Relaxed structures from a DFT study of the 30° Shockley partial in GaP (F-43m)

They can include metastable forms and reference structures, such as a clean host or a free molecule. Learned potentials proposed many of the starting structures, and made any amorphous part.

A clean dipole's atoms and cell (142 Ga and 142 P atoms), relaxed in r2SCAN:
284
Lattice="20.3222 -18.7696 1.0632 19.5263 18.7696 -1.1536 0 0 7.7104" pbc="T T T"
Ga 26.169 9.642 -0.531
P 26.152 12.012 -0.49
P 15.013 5.859 -0.364
Ga 23.972 6.571 -0.382
P 23.933 8.923 -0.418
P 17.253 8.985 -0.366
Ga 19.494 9.741 -0.363
Ga 12.797 9.835 -0.441
P 19.514 12.096 -0.358
P 12.818 12.225 -0.438
Ga 15.072 12.944 -0.369
Ga 21.75 12.853 -0.388
P 21.735 5.829 -0.312
Ga 17.259 6.627 -0.322
P 21.809 15.207 -0.338
Ga 17.381 16.048 -0.293
P 19.571 2.733 -0.181
Ga 21.828 3.485 -0.185
P 17.358 -0.382 -0.008
P 24.073 -0.421 0.001
Ga 13.071 0.389 0.005
Ga 19.597 0.39 -0.026
Ga 26.312 0.304 0.096
P 15.321 -3.502 0.24
P 21.965 -3.519 0.161
Ga 17.524 -2.727 0.161
Ga 24.187 -2.749 0.19
Ga 15.36 -5.848 0.312
P 13.133 -6.557 0.441
Ga 28.718 -5.774 0.414
P 28.682 -3.392 0.352
Ga 10.885 -2.342 0.538
Ga 8.809 -5.9 0.58
P 8.841 -3.56 0.646
Ga 30.826 -2.442 0.688
P 35.442 -3.468 0.753
Ga 4.52 -2.803 0.766
Ga 9.472 -0.003 0.783
P 4.768 -0.445 0.863
P 37.861 -0.362 0.883
Ga 2.546 0.371 0.925
Ga 35.647 0.472 0.945
P 35.846 2.821 0.993
P 30.971 0.184 1.063
Ga 4.951 3.496 1.084
Ga 31.629 3.577 1.084
P 9.488 2.467 1.163
P 31.589 5.915 1.213
Ga 7.255 6.586 1.228
Ga 27.346 6.416 1.342
P 29.752 2.152 1.353
P 11.674 5.809 1.444
P 27.267 8.819 1.365
Ga 11.631 3.433 1.507
P 25.085 5.798 1.54
Ga 13.891 6.643 1.546
P 13.905 9.021 1.502
Ga 22.834 9.705 1.518
P 22.836 12.056 1.53
Ga 25.065 12.796 1.461
P 18.379 5.852 1.62
Ga 20.621 6.606 1.61
P 20.599 8.956 1.565
Ga 16.146 9.778 1.555
P 16.172 12.139 1.562
Ga 18.416 12.89 1.574
P 18.477 15.244 1.624
Ga 20.725 16.008 1.604
P 16.182 2.736 1.692
Ga 18.431 3.505 1.72
P 22.972 2.715 1.76
Ga 25.245 3.468 1.75
P 20.728 -0.388 1.912
Ga 16.242 0.4 1.91
Ga 22.958 0.371 1.9
P 13.982 -0.409 2.006
P 27.582 -0.295 1.977
P 23.028 -16.039 2.128
Ga 18.567 -15.215 2.135
P 18.637 -3.498 2.098
P 25.317 -3.519 2.144
Ga 20.856 -2.732 2.073
P 18.667 -12.867 2.207
P 25.331 -12.917 2.214
Ga 20.894 -12.108 2.192
P 20.918 -9.757 2.209
Ga 23.143 -8.988 2.219
P 16.47 -6.612 2.235
P 23.137 -6.639 2.187
Ga 25.363 -5.86 2.23
Ga 18.688 -5.847 2.178
Ga 14.199 -2.749 2.156
Ga 27.485 -2.582 2.203
Ga 14.256 -12.05 2.286
P 27.601 -9.802 2.296
P 14.263 -9.692 2.331
Ga 16.487 -8.958 2.25
Ga 9.883 -9.015 2.433
Ga 29.809 -8.959 2.408
P 29.829 -6.578 2.366
Ga 12.025 -5.761 2.383
P 11.969 -3.366 2.38
P 9.88 -6.672 2.485
Ga 32.021 -5.693 2.53
P 32.036 -3.261 2.599
Ga 7.765 -2.808 2.596
P 5.57 -3.616 2.679
Ga 34.343 -2.647 2.685
P 8.129 -0.485 2.698
P 1.392 -0.403 2.846
Ga 5.907 0.346 2.805
Ga 39.024 0.408 2.809
P 34.47 -0.298 2.874
Ga 32.287 0.628 3.001
P 6.06 2.697 3.007
P 32.679 2.917 3.049
Ga 34.874 3.63 2.983
Ga 8.348 3.349 3.075
Ga 30.48 6.7 3.147
P 28.433 5.594 3.234
P 8.363 5.75 3.162
Ga 10.559 6.621 3.335
P 10.588 9 3.297
Ga 26.182 9.619 3.329
P 23.937 8.923 3.438
Ga 12.794 9.848 3.41
P 26.162 12 3.367
P 12.81 12.244 3.412
P 12.768 2.608 3.486
P 15.004 5.835 3.493
P 21.739 5.828 3.541
Ga 17.25 6.616 3.533
Ga 23.979 6.572 3.478
P 17.25 8.977 3.489
Ga 19.49 9.738 3.492
P 19.511 12.094 3.498
Ga 15.069 12.947 3.487
Ga 21.746 12.851 3.467
P 21.803 15.205 3.517
Ga 28.931 3.067 3.623
Ga 15.018 3.461 3.589
Ga 17.383 16.045 3.563
Ga 26.258 0.364 3.745
P 19.561 2.732 3.666
P 26.433 2.713 3.67
Ga 21.808 3.482 3.654
P 17.386 -0.384 3.84
Ga 19.619 0.39 3.825
P 24.046 -0.398 3.857
Ga 12.662 0.239 3.896
P 21.971 -3.509 4.022
Ga 17.518 -2.729 4.015
Ga 24.191 -2.731 4.034
P 19.669 -16.005 4.058
Ga 21.913 -15.245 4.054
P 21.994 -12.892 4.116
Ga 17.59 -12.065 4.146
Ga 24.228 -12.124 4.139
Ga 19.817 -8.967 4.137
P 19.801 -6.619 4.11
Ga 22.023 -5.854 4.103
P 15.309 -3.493 4.094
P 15.376 -12.803 4.195
P 24.259 -9.766 4.153
P 17.598 -9.723 4.171
Ga 26.494 -8.996 4.212
P 26.503 -6.626 4.175
Ga 15.361 -5.836 4.165
P 28.705 -3.407 4.158
P 10.979 -9.737 4.343
Ga 13.159 -8.901 4.272
P 13.132 -6.532 4.301
Ga 28.717 -5.776 4.266
Ga 8.82 -5.91 4.437
Ga 10.969 -2.499 4.355
P 8.851 -3.555 4.498
Ga 30.872 -2.498 4.549
P 35.438 -3.466 4.611
Ga 4.51 -2.798 4.623
Ga 9.431 0.113 4.618
P 4.754 -0.442 4.72
P 37.873 -0.368 4.732
Ga 2.537 0.374 4.783
Ga 35.663 0.464 4.793
Ga 31.246 3.661 4.788
P 35.919 2.806 4.892
Ga 4.948 3.496 4.937
P 31.002 -0.061 4.973
P 9.472 2.527 5.02
P 31.601 5.966 5.035
Ga 7.258 6.575 5.084
Ga 27.35 6.401 5.195
P 27.27 8.808 5.246
P 29.054 1.099 5.306
Ga 11.639 3.453 5.324
P 11.675 5.821 5.297
Ga 25.066 12.801 5.309
P 25.082 5.787 5.402
Ga 13.894 6.649 5.393
P 13.905 9.027 5.352
P 20.599 8.956 5.419
Ga 22.833 9.707 5.373
Ga 16.147 9.779 5.409
P 16.172 12.14 5.415
P 22.837 12.058 5.383
Ga 18.416 12.891 5.43
P 16.189 2.738 5.545
Ga 25.177 3.441 5.525
P 18.381 5.853 5.474
Ga 20.622 6.605 5.463
P 18.478 15.245 5.481
Ga 20.725 16.007 5.46
P 22.927 2.707 5.597
Ga 18.44 3.507 5.578
Ga 16.262 0.402 5.738
P 14.02 -0.42 5.767
P 20.722 -0.39 5.78
P 27.389 -0.323 5.766
Ga 22.953 0.368 5.771
Ga 20.849 -2.733 5.929
P 23.02 -16.037 5.977
Ga 18.614 -15.211 6.014
Ga 20.899 -12.101 6.049
P 23.151 -6.622 6.041
Ga 18.687 -5.846 6.034
P 18.633 -3.498 5.952
P 25.35 -3.473 5.994
Ga 14.198 -2.748 6.032
P 18.675 -12.863 6.066
P 25.33 -12.919 6.069
Ga 14.267 -12.034 6.13
P 20.925 -9.748 6.065
Ga 16.489 -8.95 6.105
Ga 23.152 -8.976 6.074
P 16.471 -6.606 6.088
Ga 25.38 -5.834 6.08
Ga 27.589 -2.669 6.052
P 27.602 -9.811 6.153
P 14.267 -9.681 6.179
P 29.826 -6.58 6.225
Ga 9.89 -9.027 6.302
Ga 29.807 -8.961 6.266
Ga 12.021 -5.742 6.253
P 11.963 -3.335 6.305
P 9.883 -6.677 6.351
Ga 32.023 -5.709 6.407
P 5.576 -3.612 6.524
P 32.031 -3.292 6.483
Ga 7.773 -2.8 6.451
Ga 34.332 -2.647 6.545
P 8.144 -0.479 6.545
Ga 5.915 0.345 6.65
P 1.389 -0.405 6.705
P 34.493 -0.294 6.721
Ga 39.02 0.406 6.669
P 32.505 2.942 6.713
Ga 32.326 0.632 6.843
Ga 34.756 3.628 6.768
P 6.058 2.695 6.864
Ga 8.347 3.343 6.96
P 8.362 5.745 7.025
Ga 30.503 6.62 6.995
P 28.445 5.486 7.098
Ga 28.545 2.942 7.194
Ga 10.558 6.613 7.196
P 10.589 8.993 7.153
P 12.785 2.679 7.339
Ga 15.046 3.497 7.441
P 26.238 2.631 7.484
P 19.693 -16.009 7.93
Ga 21.929 -15.244 7.918
P 21.999 -12.891 7.972
P 15.354 -12.806 8.046
Ga 17.577 -12.075 8
Ga 24.23 -12.121 7.994
P 24.261 -9.763 8.008
P 17.591 -9.73 8.025
Ga 19.812 -8.973 7.992
P 19.797 -6.625 7.964
P 26.502 -6.62 8.03
Ga 22.02 -5.862 7.958
Ga 26.495 -8.992 8.063
Ga 13.152 -8.93 8.126
P 10.973 -9.793 8.211
